Relaxed surfaces of Bi6PbO12 (P-1)

Miller indices refer to the conventional cell with roughly a = 6.7 Å, b = 8.7 Å, c = 10.5 Å, alpha = 89.9°, beta = 89.8°, gamma = 104.4°. A slab's termination, or an adsorbate's site, needn't be the most stable one. Unless it was free, the lattice is the bulk crystal's, which may come from another functional.

A (001) slab (12 Bi, 24 O and 2 Pb atoms), relaxed in r2SCAN:
38
Lattice="6.7466 0 0 -2.1567 8.3814 0 0 0 24.2065" pbc="T T F"
Bi 2.665 7.455 7.397
O 1.5 5.117 7.879
O 5.645 0.916 7.985
Bi -0.469 5.792 8.114
O 0.829 7.815 8.268
Bi 2.966 3.821 8.73
O 3.782 6.315 8.774
O 5.629 3.834 8.857
O 1.508 2.198 9.354
Bi 6.161 2.006 9.655
O -0.58 6.32 10.184
Bi 2.472 0.36 10.314
O 4.171 1.945 10.391
O 0.116 0.28 10.69
O 2.894 4.563 10.713
Pb 4.047 6.593 10.904
O -0.349 2.904 11.651
O 2.137 7.102 11.661
Bi 0.693 5.268 11.891
Bi 3.938 3.142 12.316
O 2.494 1.308 12.546
O 4.98 5.506 12.556
Pb 0.584 1.817 13.303
O 1.737 3.847 13.493
O 4.515 8.13 13.517
O 0.46 6.465 13.816
Bi 2.159 8.05 13.893
O 5.211 2.09 14.022
Bi -1.53 6.404 14.551
O 3.123 6.212 14.852
O 0.849 2.095 15.433
O -0.998 4.576 15.35
Bi 1.664 4.589 15.477
O 3.802 0.596 15.939
Bi 5.1 2.618 16.093
O -1.014 7.494 16.221
O 3.131 3.293 16.327
Bi 1.966 0.955 16.809

A (-111) slab (36 Bi, 72 O and 6 Pb atoms), relaxed in r2SCAN:
114
Lattice="9.5559 0 0 3.2854 12.1026 0 0 0 29.8001" pbc="T T F"
Bi 8.066 10.061 7.613
Bi 1.494 4.337 7.653
O 8.497 4.302 8.018
O 5.406 9.987 7.958
O 3.529 4.498 8.084
O 10.096 10.025 8.129
Bi 8.183 6.401 8.352
Bi 5.041 12.069 8.396
O 10.549 6.149 8.635
O 7.535 11.772 8.612
O 5.863 6.319 8.691
Bi 7.965 2.469 8.889
O 12.571 11.763 8.909
O 1.176 2.774 9.008
Pb 5.038 8.272 9.126
O 7.544 8.666 9.086
O 5.936 3.014 9.175
O 2.941 8.589 9.312
Bi 4.765 4.614 9.707
Bi 11.335 10.332 9.744
O 2.213 0.351 10.422
O 8.406 6.385 10.431
Bi 4.761 0.519 10.548
O 3.726 6.324 10.464
O 10.111 11.893 10.486
Pb 11.192 6.782 10.581
O 8.382 2.977 10.867
O 3.639 3.323 10.943
O 10.333 8.723 10.911
Bi 1.597 2.758 11.121
O 5.605 8.673 11.108
Bi 7.917 8.641 11.377
O 10.535 4.889 11.455
O 5.887 5.094 11.465
O 12.346 10.552 11.639
O 7.655 10.866 11.802
Bi 8.162 4.867 11.974
Bi 4.986 10.972 12.235
Bi 4.814 6.898 12.527
Bi 7.898 0.914 12.56
O 2.228 7.047 12.784
O 5.528 1.027 12.967
O 6.974 7.165 13.105
O 0.621 0.628 13.22
Bi 11.489 9.295 13.381
Bi 4.948 3.159 13.458
O 7.63 2.765 13.723
O 8.869 9.15 13.749
O 2.889 2.592 13.813
O 4.212 9.301 13.752
Pb 8.366 11.255 13.956
O 10.689 11.466 14.038
Bi 1.766 5.311 14.068
O 4.247 5.455 14.226
O 9.258 6.034 14.239
O 6.263 11.683 14.165
Bi 1.76 1.195 14.894
Bi 7.961 7.518 14.906
O 10.019 2.678 15.561
O 5.475 3.257 15.574
O 6.744 9.132 15.636
Bi 7.956 3.402 15.732
O 11.874 9.348 15.762
Pb 4.641 9.56 15.844
O 6.833 6.12 15.987
O 8.795 11.514 16.049
O 2.092 5.947 16.077
O 4.138 11.665 16.051
Bi 4.774 5.553 16.342
Bi 11.073 11.52 16.42
O 9.101 8.084 16.58
O 2.748 1.547 16.695
O 4.194 7.685 16.834
O 7.494 1.666 17.016
Bi 11.379 7.798 17.24
Bi 4.908 1.814 17.273
Bi 8.021 9.843 17.565
Bi 1.56 3.846 17.826
O 5.352 9.949 17.998
O 10.217 10.263 18.161
O 3.835 3.618 18.335
O 8.742 3.823 18.345
Bi 1.804 0.072 18.424
O 4.116 0.039 18.693
Bi 8.125 5.954 18.679
O 6.083 5.389 18.857
O 10.895 5.735 18.933
O 12.23 12.092 18.889
Pb 8.085 1.931 19.219
O 5.995 2.388 19.336
Bi 4.961 8.193 19.252
O 2.896 8.922 19.314
O 1.316 2.327 19.369
O 7.509 8.361 19.378
Bi 4.957 4.098 20.093
Bi 11.228 10.483 20.056
O 6.781 0.123 20.488
O 3.786 5.699 20.625
O 2.178 0.046 20.714
Pb 4.683 0.441 20.674
O 8.546 5.938 20.792
Bi 1.757 6.243 20.911
O 9.992 9.052 20.891
O 3.858 2.393 21.109
O 8.728 2.563 21.165
O 5.472 9.043 21.188
Bi 1.538 2.311 21.448
Bi 7.966 8.745 21.404
O 6.192 4.214 21.716
O 12.467 10.79 21.671
O 1.225 4.41 21.782
O 7.601 10.828 21.842
Bi 8.227 4.375 22.147
Bi 4.941 10.754 22.188

A (120) slab (48 Bi, 96 O and 8 Pb atoms), relaxed in r2SCAN:
152
Lattice="10.545 0 0 0.0382 17.7529 0 0 0 26.6963" pbc="T T F"
O 8.294 5.7 7.508
O 2.951 14.518 7.534
O 0.884 16.952 7.532
O 9.244 8.652 7.578
O 4.03 17.639 7.631
O 5.918 7.718 7.685
O 2.349 6.108 7.884
O 6.946 15.855 7.99
O 5.006 4.478 8.088
O 6.665 12.146 8.211
Bi 3.799 2.651 8.25
Bi 9.042 15.242 8.33
O 1.63 2.975 8.365
Pb 4.291 6.443 8.444
Bi 0.665 4.82 8.513
Bi 7.877 7.436 8.495
Bi 8.701 11.364 8.522
O 9.862 13.109 8.493
Bi 2.608 16.329 8.461
Bi 7.387 4.101 8.65
Bi 5.42 13.754 8.595
Bi 5.226 9.872 8.745
Bi 1.776 12.971 8.676
Bi 0.115 0.896 8.755
Bi 0.602 8.509 8.753
Pb 5.807 17.342 8.853
O 5.715 1.663 9.201
O 3.741 8.426 9.214
O 3.89 12.377 9.233
O 9.416 3.663 9.417
O 0.117 10.456 9.38
O 9.292 17.089 9.367
O 7.109 9.105 9.645
O 1.499 14.836 9.73
O 1.878 0.207 9.776
O 6.944 5.95 9.784
O 9.692 7.279 9.822
O 4.3 16.031 9.791
O 3.707 2.936 10.43
O 8.469 14.788 10.38
O 1.182 4.977 10.594
O 4.152 6.008 10.589
O 8.253 11.568 10.713
O 5.802 13.518 10.823
O 4.98 10.384 10.924
O 6.667 17.471 10.919
O 7.222 3.535 11.022
O 1.929 12.151 10.974
O 9.717 1.237 11.054
O 1.29 8.743 11.073
Bi 5.558 2.052 11.477
Pb 4.049 12.254 11.47
Bi 8.724 17.005 11.478
Bi 9.374 3.296 11.563
Bi 3.52 8.044 11.627
Bi 0.347 10.673 11.599
Bi 2.952 4.585 11.663
Bi 7.772 13.366 11.808
Pb 6.464 5.62 11.903
Bi 7.115 9.813 11.854
Bi 1.201 14.499 11.935
Bi 1.881 0.763 11.986
Bi 10.276 7.089 11.95
Bi 5.022 15.934 12.011
O 3.387 14.293 12.227
O 0.912 16.608 12.242
O 3.936 0.249 12.316
O 8.557 5.686 12.331
O 5.85 7.622 12.314
O 9.228 8.957 12.274
O 4.96 4.231 12.538
O 2.631 6.305 12.794
O 9.516 13.312 12.889
O 7.038 14.973 12.877
O 2.164 3.263 12.992
O 6.796 11.908 13.079
O 3.854 11.881 13.617
O 8.448 2.774 13.704
O 3.612 8.816 13.819
O 1.134 10.478 13.807
O 8.019 17.484 13.902
O 5.652 1.806 14.158
O 2.055 0.35 14.366
O 6.676 5.788 14.38
O 1.422 14.832 14.423
O 4.8 16.167 14.383
O 9.739 7.181 14.455
O 7.263 9.496 14.469
Bi 8.731 5.273 14.711
Bi 5.628 7.856 14.685
Bi 0.374 16.7 14.746
Pb 4.148 0.416 14.793
Bi 9.449 9.29 14.761
Bi 3.535 13.977 14.843
Bi 2.879 10.423 14.888
Bi 7.66 1.451 15.033
Bi 1.238 2.74 15.134
Bi 10.303 13.117 15.098
Bi 7.13 15.746 15.069
Bi 5.054 3.985 15.22
Bi 1.926 6.785 15.218
Pb 6.601 11.535 15.226
O 0.895 4.8 15.642
O 9.361 15.046 15.623
O 3.39 2.502 15.674
O 8.721 11.639 15.722
O 3.983 6.318 15.777
O 5.67 13.405 15.772
O 4.848 10.271 15.874
O 2.397 12.221 15.983
O 6.459 0.029 16.107
O 9.43 1.06 16.102
O 6.905 3.1 16.267
O 2.181 9.002 16.316
O 3.668 0.086 16.912
O 8.734 5.83 16.921
O 6.35 7.759 16.905
O 0.958 16.51 16.875
O 9.151 8.953 16.966
O 3.541 14.684 17.051
O 1.196 2.374 17.28
O 1.358 6.7 17.329
O 10.534 13.333 17.316
O 4.897 4.373 17.496
O 6.76 11.413 17.463
O 6.909 15.363 17.483
Pb 4.843 6.447 17.843
Bi 10.497 5.141 17.942
Bi 10.048 15.28 17.943
Bi 3.225 1.935 18.046
Bi 8.874 10.818 18.02
Bi 5.424 13.918 17.951
Bi 5.23 10.035 18.101
Bi 9.947 1.216 18.183
Bi 8.042 7.461 18.235
O 0.788 10.68 18.203
Bi 1.949 12.425 18.174
Bi 2.773 16.353 18.202
O 8.982 3.062 18.331
Pb 6.359 17.346 18.252
Bi 6.813 3.385 18.446
Bi 1.608 8.547 18.366
O 3.985 11.643 18.485
O 5.606 1.558 18.609
O 3.704 7.935 18.707
O 8.301 17.681 18.813
O 4.732 16.071 19.011
O 6.62 6.15 19.065
O 1.406 15.137 19.118
O 2.318 0.337 19.188
O 9.766 6.837 19.164
O 7.699 9.271 19.163

A (1-11) slab (36 Bi, 72 O and 6 Pb atoms), relaxed in r2SCAN:
114
Lattice="9.5559 0 0 -3.1957 12.0808 0 0 0 29.5091" pbc="T T F"
Pb 1.79 5.777 7.473
Bi 4.931 12.05 7.616
O -0.323 5.89 7.988
O 4.495 5.851 7.983
O -2.111 11.999 8.078
Bi 4.728 7.906 8.175
O 6.156 0.324 8.27
O 2.275 7.728 8.34
O 8.712 1.798 8.444
Bi 1.505 1.976 8.37
O 6.84 7.698 8.671
O 3.54 1.494 8.772
Bi -1.485 10.071 8.828
Bi 4.84 3.998 8.903
O 5.152 10.528 9.017
O 2.329 4.343 9.266
O 6.98 4.409 9.345
O 0.639 10.476 9.322
Bi -1.501 6.273 9.558
Bi 4.794 0.249 9.787
O -0.349 7.945 10.236
Bi 1.705 8.548 10.195
O 4.402 8.024 10.252
Bi 8.058 2.719 10.357
O 5.736 2.064 10.596
O 1.158 2.228 10.574
O -0.302 4.752 10.764
O -2.128 10.618 10.771
O 4.566 4.615 10.934
Bi 4.966 10.442 11.149
O 2.753 11.189 11.149
Bi 1.732 4.351 11.26
O 7.001 6.537 11.409
O 3.537 0.431 11.556
O 2.305 6.313 11.638
O 8.81 0.375 11.726
Pb 1.431 0.446 11.927
Bi 4.77 6.612 11.855
Pb 5.139 2.961 12.457
Bi -1.404 8.882 12.516
O 2.975 3.163 12.682
O 7.435 2.975 12.756
O 1.058 8.965 12.868
O 0.709 4.384 13.215
Bi 7.913 5.128 13.241
Bi 1.547 11.175 13.196
O 6.05 9.053 13.315
O -1.121 10.944 13.417
O 5.56 4.81 13.496
O 5.508 1.357 13.823
O 0.816 1.466 13.795
O 3.696 10.849 13.847
Bi 7.89 1.038 13.894
Bi 1.568 7.176 13.917
O -0.989 7.417 14.086
O 3.616 7.8 14.263
Bi 1.797 3.201 14.606
Bi 4.774 9.41 14.903
O 2.955 4.811 15.246
O 7.56 5.195 15.423
Bi 5.003 5.435 15.592
Bi -1.32 11.574 15.615
O 2.875 1.762 15.662
O 5.754 11.145 15.714
O 1.063 11.254 15.686
O 1.01 7.802 16.013
O 7.692 1.668 16.092
O 0.521 3.559 16.194
Bi 5.023 1.437 16.313
Bi -1.342 7.484 16.269
O 5.862 8.228 16.294
O 5.513 3.647 16.641
O 3.596 9.449 16.827
O -0.864 9.637 16.753
Bi 7.974 3.729 16.993
Pb 1.432 9.651 17.052
Pb 8.336 0.085 17.582
Bi 1.8 6 17.654
O 0.956 0.156 17.783
O 4.266 6.298 17.871
O 6.23 0.1 17.953
O -0.431 6.074 18.1
Bi 4.838 8.26 18.25
O 3.818 1.422 18.36
Bi 1.605 2.169 18.36
O 2.004 7.997 18.575
O 8.698 1.993 18.738
O 6.873 7.86 18.745
O 5.413 10.384 18.935
O 0.835 10.548 18.913
Bi -1.487 9.893 19.152
Bi 4.866 4.063 19.314
O 2.168 4.587 19.257
O 6.92 4.667 19.274
Bi 4.972 0.282 19.722
Bi -1.485 6.339 19.951
O 5.932 2.135 20.187
O -0.409 8.203 20.164
O 4.241 8.268 20.243
O 1.419 2.084 20.492
Bi 1.731 8.613 20.606
Bi 8.056 2.54 20.681
O 3.031 11.118 20.737
O -0.269 4.913 20.838
Bi 5.066 10.636 21.139
O -2.141 10.814 21.065
O 3.61 0.206 21.239
O 4.296 4.884 21.169
Bi 1.843 4.706 21.334
O 8.682 0.612 21.431
O 6.893 6.721 21.521
O 2.075 6.76 21.526
Bi 1.64 0.562 21.893
Pb 4.781 6.835 22.036
